Relaxed structures: P4/nmm NaMgAs(101) on P41212 TeO2(100)

2 cells of NaMgAs(101) on 2 of TeO2(100), with [010] along [011]; the film is strained by +4.6% and −4.5% in the plane and +0.5% along its normal. The learned potential PET-MAD placed the film on the substrate, for up to three pairs of terminations. DFT then relaxed up to 6 Å on each side of the interface, with the rest of the substrate held and the rest of the film rigid, and the same atoms of each slab alone.

The interface (20 As, 20 Mg, 20 Na, 64 O and 32 Te atoms), relaxed in r2SCAN+rVV10:
156
Lattice="4.7759 7.6001 0 -4.7759 7.6001 0 0 0 50.4" pbc="T T F"
Te -0.1 7.51 6.692
Te 4.676 7.51 6.692
O -1.594 6.397 6.867
O 3.181 6.397 6.867
O -0.716 1.507 7.43
O -0.716 9.107 7.43
O 1.652 4.142 7.663
O 1.652 11.742 7.663
O -3.892 6.99 8.251
O 0.884 6.99 8.251
Te -2.534 5.552 8.648
Te 2.242 5.553 8.648
Te -2.299 9.628 8.901
Te 2.477 9.628 8.901
O -1.153 3.411 9.485
O -1.153 11.011 9.485
O -1.657 8.184 9.991
O 3.119 8.184 9.991
O 0.723 5.252 10.084
O 0.723 12.852 10.084
O 1.242 2.409 10.547
O 1.242 10.009 10.547
Te 0.116 3.823 11.151
Te 0.116 11.423 11.151
Te -0.133 7.614 11.312
Te 4.643 7.615 11.312
O -1.259 6.19 11.861
O 3.517 6.19 11.861
O 1.731 4.289 12.412
O 1.731 11.889 12.412
O -0.657 1.411 12.489
O -0.657 9.011 12.489
O -3.62 7.111 12.988
O 1.155 7.111 12.988
Te -2.497 5.7 13.535
Te 2.279 5.7 13.535
Te -2.279 9.5 13.754
Te 2.497 9.5 13.754
O -1.155 3.311 14.301
O -1.155 10.911 14.301
O 0.657 5.211 14.8
O 0.656 12.811 14.8
O -1.731 8.089 14.877
O 3.044 8.089 14.877
O 1.233 2.389 15.376
O 1.233 9.989 15.376
Te 0.109 3.8 15.923
Te 0.109 11.4 15.923
Te -0.109 7.6 16.142
Te 4.667 7.6 16.142
O -1.233 6.189 16.689
O 3.543 6.189 16.689
O 1.731 4.289 17.188
O 1.731 11.889 17.188
O -0.657 1.411 17.265
O -0.657 9.011 17.265
O -3.62 7.111 17.764
O 1.155 7.111 17.764
Te -2.497 5.7 18.311
Te 2.279 5.7 18.311
Te -2.279 9.5 18.529
Te 2.497 9.5 18.529
O -1.155 3.311 19.077
O -1.155 10.911 19.077
O 0.657 5.211 19.576
O 0.656 12.811 19.576
O -1.731 8.089 19.653
O 3.044 8.089 19.653
O 1.243 2.404 20.189
O 1.262 10.014 20.169
Te 0.082 3.804 20.705
Te 0.099 11.4 20.71
Te -0.077 7.601 20.904
Te 4.649 7.598 20.968
O -1.26 6.21 21.408
O 3.485 6.196 21.551
O -0.591 9.049 21.982
O 1.643 11.956 22.02
O -0.705 1.416 22.058
O 1.612 4.346 22.104
O -3.666 7.134 22.578
O 1.076 7.112 22.628
Te -2.451 5.753 23.079
Te 2.272 5.751 23.149
Te -2.191 9.563 23.261
Te 2.533 9.66 23.332
O -1.058 3.475 23.668
O -1.122 10.912 23.908
O -1.702 8.122 24.432
O 3.049 8.323 24.561
O 0.819 13.091 24.552
O 0.551 5.423 24.781
O 1.277 2.417 24.906
Na -4.316 7.785 25.021
O 1.571 10.337 25.165
Mg -0.545 6.974 25.527
Te 0.13 3.751 25.692
Te 0.796 11.887 26.047
Na -1.549 9.996 26.089
Mg 2.227 8.841 26.312
As -2.068 5.269 27.367
As 0.036 8.298 27.663
As 1.773 4.205 27.842
As 4.197 8.229 27.914
Mg 1.939 6.814 28.519
Mg -0.639 3.185 28.664
Na -2.573 8.878 28.904
Na 0.288 13.139 29.208
Na 1.041 9.614 30.026
Na -0.997 6.236 30.088
Mg 1.642 4.405 30.523
Mg 4.001 8.307 30.529
As -0.672 3.265 31.316
As 1.766 6.961 31.272
As -3.432 7.05 31.606
As -1.044 10.833 31.603
Mg -3.326 9.594 32.386
Mg -0.938 13.394 32.386
Na -0.439 8.063 32.9
Na 1.949 11.863 32.9
Na 0.742 4.928 33.746
Na 3.13 8.727 33.746
Mg -3.535 7.189 34.262
Mg -1.147 10.989 34.262
As 1.336 2.145 35.04
As 3.724 5.945 35.04
As -1.449 5.991 35.344
As 0.939 9.791 35.344
Mg -1.354 8.548 36.122
Mg 1.034 12.348 36.122
Na -0.855 3.217 36.636
Na 1.532 7.017 36.636
Na -4.45 7.682 37.482
Na -2.062 11.482 37.482
Mg -1.563 6.143 37.998
Mg 0.825 9.943 37.998
As -1.468 8.699 38.776
As 0.92 12.499 38.776
As 0.519 4.907 39.066
As 2.907 8.707 39.066
Mg -1.764 3.66 39.84
Mg 0.624 7.46 39.84
Na 1.079 2.183 40.287
Na 3.467 5.983 40.287
Na -2.585 6.549 41.179
Na -0.197 10.349 41.179
Mg 0.39 5.065 41.775
Mg 2.778 8.865 41.775
As -1.866 3.82 42.463
As 0.522 7.62 42.463
As -4.708 7.618 43.022
As -2.32 11.418 43.022
Mg 0.173 2.578 43.497
Mg 2.561 6.378 43.497
Na -1.825 8.572 43.766
Na 0.563 12.372 43.766

The strained slab of P4/nmm NaMgAs(101) alone (20 As, 20 Mg and 20 Na atoms), relaxed in r2SCAN+rVV10:
60
Lattice="4.7759 7.6001 0 -4.7759 7.6001 0 0 0 30.24" pbc="T T F"
Na -3.063 7.154 6.508
Na -0.676 10.953 6.507
Mg -0.294 5.534 6.811
Mg 2.094 9.333 6.81
As -2.579 4.296 7.281
As -0.191 8.097 7.282
As 1.747 4.288 7.823
As 4.136 8.089 7.823
Mg -0.499 3.041 8.511
Mg 1.891 6.84 8.51
Na -2.286 9.172 9.123
Na 0.106 12.973 9.124
Na -1.181 5.956 10.038
Na 1.201 9.754 10.032
Mg 1.65 4.449 10.457
Mg 4.037 8.249 10.458
As -0.636 3.2 11.232
As 1.751 6.999 11.232
As -3.428 7.012 11.542
As -1.04 10.812 11.542
Mg -3.325 9.57 12.322
Mg -0.937 13.37 12.322
Na -0.438 8.039 12.836
Na 1.95 11.839 12.836
Na 0.743 4.904 13.683
Na 3.131 8.704 13.683
Mg -3.534 7.165 14.199
Mg -1.146 10.965 14.199
As -3.439 9.721 14.977
As -1.051 13.521 14.977
As -1.448 5.967 15.28
As 0.94 9.767 15.28
Mg -1.353 8.524 16.058
Mg 1.035 12.324 16.058
Na -0.854 3.193 16.572
Na 1.533 6.993 16.572
Na -4.449 7.658 17.419
Na -2.061 11.458 17.419
Mg -1.562 6.119 17.934
Mg 0.826 9.919 17.934
As -1.467 8.675 18.713
As 0.921 12.475 18.713
As 0.52 4.883 19.003
As 2.908 8.683 19.003
Mg -1.763 3.636 19.777
Mg 0.625 7.436 19.777
Na 1.081 2.159 20.223
Na 3.468 5.959 20.223
Na -2.584 6.525 21.116
Na -0.196 10.325 21.116
Mg 0.391 5.041 21.711
Mg 2.779 8.841 21.711
As -1.865 3.796 22.399
As 0.523 7.596 22.399
As -4.707 7.594 22.959
As -2.319 11.395 22.959
Mg 0.174 2.554 23.434
Mg 2.562 6.354 23.434
Na -1.824 8.548 23.703
Na 0.564 12.348 23.703
